Relaxed surfaces of HgOH2F2 (P21)

Miller indices refer to the conventional cell with roughly a = 3.5 Å, b = 8.9 Å, c = 8.2 Å, beta = 100.1°. A slab's termination, or an adsorbate's site, needn't be the most stable one. Unless it was free, the lattice is the bulk crystal's, which may come from another functional.

A (10-2) slab (32 F, 32 H, 16 Hg and 16 O atoms), relaxed in r2SCAN+rVV10 with the first 46 atoms held:
96
Lattice="8.8692 0 0 0 9.7709 0 0 0 24.7841" pbc="T T F"
F 2.6 3.592 10.123
H 6.394 9.553 10.265
O 4.896 2.305 10.432
O 7.306 0.125 10.468
F 6.941 6.983 10.545
Hg 4.431 7.064 10.466
H 4.673 3.249 10.575
F 0.822 1.022 10.786
Hg 3.123 1.006 10.786
H 1.253 3.655 10.894
H 2.783 4.904 10.876
H 7.218 0.936 11.043
H 5.688 2.185 11.025
F 5.257 4.818 11.133
Hg 7.558 4.834 11.133
H 0.238 2.591 11.345
F 2.506 8.628 11.375
O 0.461 3.535 11.488
O 2.871 5.715 11.452
Hg 8.866 8.547 11.454
H 1.96 6.058 11.655
F 7.035 2.248 11.796
F 0.467 6.375 11.985
F 4.902 7.27 12.8
F 2.6 1.627 12.988
H 6.394 7.588 13.13
O 4.896 0.34 13.296
Hg 4.431 5.099 13.33
O 7.306 7.93 13.333
H 4.673 1.284 13.44
F 6.941 5.018 13.409
H 2.783 2.939 13.741
F 0.822 8.828 13.651
Hg 3.123 8.811 13.651
H 1.253 1.69 13.759
H 5.688 0.22 13.89
H 7.218 8.741 13.908
F 5.257 2.853 13.998
Hg 7.558 2.869 13.998
H 0.238 0.626 14.209
F 2.506 6.663 14.24
O 2.871 3.75 14.316
Hg 8.866 6.581 14.319
O 0.461 1.57 14.353
H 1.96 4.092 14.519
F 7.035 0.282 14.661
F 4.959 1.068 6.9
H 6.599 1.269 7.216
O 7.457 1.753 7.291
F 2.151 5.638 7.515
F 6.679 8.787 7.538
F 0.998 2.944 7.608
O 4.929 4.085 7.713
Hg 4.182 9.126 7.653
H 7.276 2.578 7.814
Hg 3.005 3.279 7.793
H 4.935 5.081 7.928
H 2.646 6.797 7.981
H 0.867 5.486 8.079
Hg 7.557 7.07 8.171
H 5.628 3.723 8.317
F 5.202 6.469 8.33
F 2.435 0.871 8.525
H 8.329 4.624 8.508
O 2.881 7.702 8.474
Hg 0.095 0.912 8.59
O 8.833 5.484 8.587
H 2.007 8.115 8.74
F 7.155 3.689 8.937
F 0.561 8.486 9.081
F 4.897 9.213 9.995
F 0.462 4.432 14.789
F 4.995 5.16 15.703
F 2.72 0.186 15.847
H 6.442 5.531 16.044
Hg 4.529 2.963 16.194
O 4.398 8.161 16.197
F 6.869 3.004 16.259
O 7.316 5.944 16.311
H 3.894 9.022 16.276
H 1.194 0.151 16.467
F 0.768 7.176 16.454
Hg 3.122 6.575 16.613
H 5.301 8.16 16.705
H 7.08 6.849 16.803
H 0.5 8.565 16.856
Hg 7.44 0.596 16.991
H 2.841 1.297 16.97
Hg 8.616 4.519 17.131
O 0.495 9.56 17.071
F 5.433 0.93 17.176
F 2.244 4.858 17.246
F 6.586 8.007 17.269
O 3.022 2.122 17.493
H 2.164 2.606 17.568
F 0.524 2.806 17.884

A (10-1) slab (32 F, 32 H, 16 Hg and 16 O atoms), relaxed in r2SCAN+rVV10 with the first 36 atoms held:
96
Lattice="8.3146 0 0 0 8.8692 0 0 0 28.5556" pbc="T T F"
H 0.315 6.394 11.34
O 8.238 7.306 11.412
H 7.278 7.218 11.673
F 5.787 7.035 11.928
Hg 2.582 4.431 12.386
F 2.631 6.941 12.488
F 0.801 2.506 12.701
Hg 0.85 8.866 12.803
F 5.96 2.6 13.261
H 4.468 2.783 13.516
H 3.117 1.96 13.849
O 3.509 2.871 13.777
H 6.126 4.673 13.803
F 4.461 5.257 13.787
Hg 4.446 7.558 13.781
F 2.706 0.467 14.049
H 5.635 1.253 13.963
O 7.062 4.896 13.994
F 1.585 4.902 14.506
O 5.543 0.461 14.562
H 6.97 5.688 14.593
H 1.173 6.394 14.707
H 6.479 0.238 14.753
F 8.144 0.822 14.769
Hg 8.159 3.123 14.775
O 0.781 7.306 14.779
H 8.136 7.218 15.04
F 6.645 7.035 15.295
Hg 3.44 4.431 15.753
F 3.489 6.941 15.855
F 1.659 2.506 16.067
Hg 1.708 8.866 16.17
F 6.818 2.6 16.627
H 5.327 2.783 16.882
O 4.367 2.871 17.143
H 3.975 1.96 17.216
F 0.165 2.521 6.465
Hg 6.957 3.434 7.271
F 0.189 5.357 7.68
H 7.933 6.865 7.813
O 5.237 4.311 7.946
O 7.382 7.682 7.936
H 5.296 5.297 8.266
H 6.475 7.326 8.266
F 5.254 6.682 8.647
H 5.002 3.707 8.716
Hg 1.52 4.518 9.045
F 1.881 6.893 9.178
F 8.15 2.373 9.287
Hg 0.078 8.827 9.392
F 4.852 2.587 9.717
H 3.457 2.829 9.957
H 2.032 2.078 10.245
O 2.471 2.968 10.172
Hg 3.667 7.478 10.298
H 4.684 1.215 10.455
F 3.645 5.176 10.468
F 1.768 0.574 10.582
H 5.213 4.673 10.628
O 6.172 4.809 10.801
O 4.668 0.411 11.041
F 0.676 4.896 11.247
H 5.616 0.261 11.267
F 7.234 0.768 11.417
Hg 7.285 3.021 11.36
H 6.155 5.608 11.392
F 5.371 5.203 17.139
H 6.45 1.173 17.163
Hg 5.32 7.456 17.196
F 3.614 0.461 17.309
H 6.989 4.696 17.289
O 7.937 4.846 17.514
O 6.433 0.374 17.755
H 7.392 0.239 17.927
F 2.522 5.009 17.973
F 0.645 0.742 18.087
H 7.921 5.65 18.1
Hg 0.623 3.044 18.258
H 2.258 6.513 18.311
O 1.819 7.403 18.384
H 0.834 7.263 18.598
F 7.753 7.022 18.839
Hg 4.212 4.393 19.163
F 4.454 6.808 19.268
F 2.409 2.458 19.378
Hg 2.771 0.083 19.51
H 7.603 8.142 19.839
F 7.351 2.247 19.909
H 7.309 0.862 20.289
H 6.129 2.891 20.29
O 5.222 3.247 20.62
O 7.368 8.745 20.609
H 4.672 2.43 20.742
F 4.101 0.923 20.875
Hg 5.647 7.869 21.285
F 4.125 6.955 22.09

A (10-2) slab (48 F, 48 H, 24 Hg and 24 O atoms), relaxed in r2SCAN+rVV10 with the first 48 atoms held:
144
Lattice="8.8692 0 0 0 9.7709 0 0 0 30.5136" pbc="T T F"
F 4.902 7.27 12.8
F 2.6 1.627 12.988
H 6.394 7.588 13.13
O 4.896 0.34 13.296
Hg 4.431 5.099 13.33
O 7.306 7.93 13.333
H 4.673 1.284 13.44
F 6.941 5.018 13.409
H 2.783 2.939 13.741
F 0.822 8.828 13.651
Hg 3.123 8.811 13.651
H 1.253 1.69 13.759
H 5.688 0.22 13.89
H 7.218 8.741 13.908
F 5.257 2.853 13.998
Hg 7.558 2.869 13.998
H 0.238 0.626 14.209
F 2.506 6.663 14.24
O 2.871 3.75 14.316
Hg 8.866 6.581 14.319
O 0.461 1.57 14.353
H 1.96 4.092 14.519
F 7.035 0.282 14.661
F 0.467 4.41 14.849
F 4.902 5.305 15.664
F 2.6 9.432 15.852
H 6.394 5.622 15.994
Hg 4.431 3.133 16.195
O 7.306 5.965 16.197
O 4.896 8.145 16.161
F 6.941 3.052 16.274
H 4.673 9.089 16.304
Hg 3.123 6.846 16.516
F 0.822 6.862 16.516
H 2.783 0.973 16.606
H 1.253 9.495 16.623
H 7.218 6.776 16.773
H 5.688 8.025 16.755
F 5.257 0.887 16.863
Hg 7.558 0.904 16.862
F 2.506 4.697 17.104
H 0.238 8.431 17.074
O 2.871 1.784 17.181
Hg 8.866 4.616 17.183
O 0.461 9.375 17.217
H 1.96 2.127 17.384
F 7.035 8.088 17.526
F 0.467 2.445 17.714
F 4.996 1.079 6.922
H 6.632 1.277 7.178
O 7.495 1.755 7.245
F 2.179 5.632 7.543
F 6.699 8.789 7.498
Hg 4.208 9.143 7.672
H 7.312 2.586 7.756
F 0.992 2.998 7.756
O 4.933 4.079 7.772
Hg 3.013 3.292 7.923
H 4.954 5.082 7.955
H 2.68 6.812 7.99
H 0.89 5.494 8.077
Hg 7.588 7.083 8.121
F 5.225 6.473 8.307
H 5.661 3.724 8.352
F 2.462 0.9 8.534
H 8.349 4.629 8.484
O 2.906 7.715 8.479
Hg 0.096 0.928 8.604
O 8.842 5.496 8.563
H 2.026 8.127 8.737
F 7.175 3.678 8.915
F 0.584 8.502 9.041
F 4.91 9.176 10.026
F 2.533 3.558 10.298
H 6.401 9.494 10.285
O 7.318 0.083 10.432
O 4.903 2.275 10.445
Hg 4.465 7.017 10.453
F 6.968 6.952 10.504
H 4.699 3.22 10.611
Hg 3.119 1.011 10.805
F 0.805 1.055 10.796
H 2.771 4.873 10.946
H 7.231 0.885 11.026
H 5.698 2.13 11.03
H 1.213 3.62 11.025
F 5.279 4.783 11.093
Hg 7.558 4.86 11.09
H 0.098 2.615 11.41
Hg 0.008 8.557 11.433
F 2.479 8.63 11.359
O 2.895 5.724 11.465
O 0.375 3.539 11.575
H 1.996 6.093 11.683
F 7.035 2.153 11.821
F 0.501 6.41 11.972
F 4.935 3.305 18.541
F 2.6 7.562 18.692
H 6.43 3.622 18.831
O 4.81 6.175 18.938
O 7.33 3.99 19.049
Hg 4.442 1.157 19.08
H 4.533 7.1 19.104
F 6.914 1.084 19.154
F 0.844 4.931 19.42
Hg 3.123 4.855 19.423
H 5.647 6.095 19.488
H 1.264 7.584 19.484
H 2.796 8.83 19.488
H 7.205 4.841 19.568
F 5.24 8.66 19.717
Hg 7.554 8.704 19.708
H 0.265 6.495 19.903
F 2.534 2.763 20.009
Hg 0.031 2.698 20.06
O 0.468 7.44 20.068
O 2.884 9.632 20.082
H 1.966 0.22 20.228
F 6.968 6.157 20.215
F 0.475 0.539 20.487
F 5.018 1.213 21.472
F 2.741 6.037 21.598
H 6.461 1.588 21.777
Hg 4.53 8.787 21.91
O 7.341 2 22.035
O 4.407 4.219 21.951
H 3.915 5.085 22.03
F 6.897 8.815 21.98
F 0.791 3.242 22.206
H 1.226 5.99 22.162
Hg 3.154 2.632 22.392
H 5.325 4.221 22.437
H 7.114 2.902 22.523
H 0.519 4.633 22.558
Hg 7.448 6.423 22.591
O 0.499 5.636 22.741
Hg 8.642 0.572 22.841
F 5.427 6.717 22.757
H 2.877 7.129 22.758
F 2.265 0.926 23.015
F 6.614 4.082 22.971
O 3.061 7.959 23.268
H 2.198 8.438 23.335
F 0.561 8.636 23.592
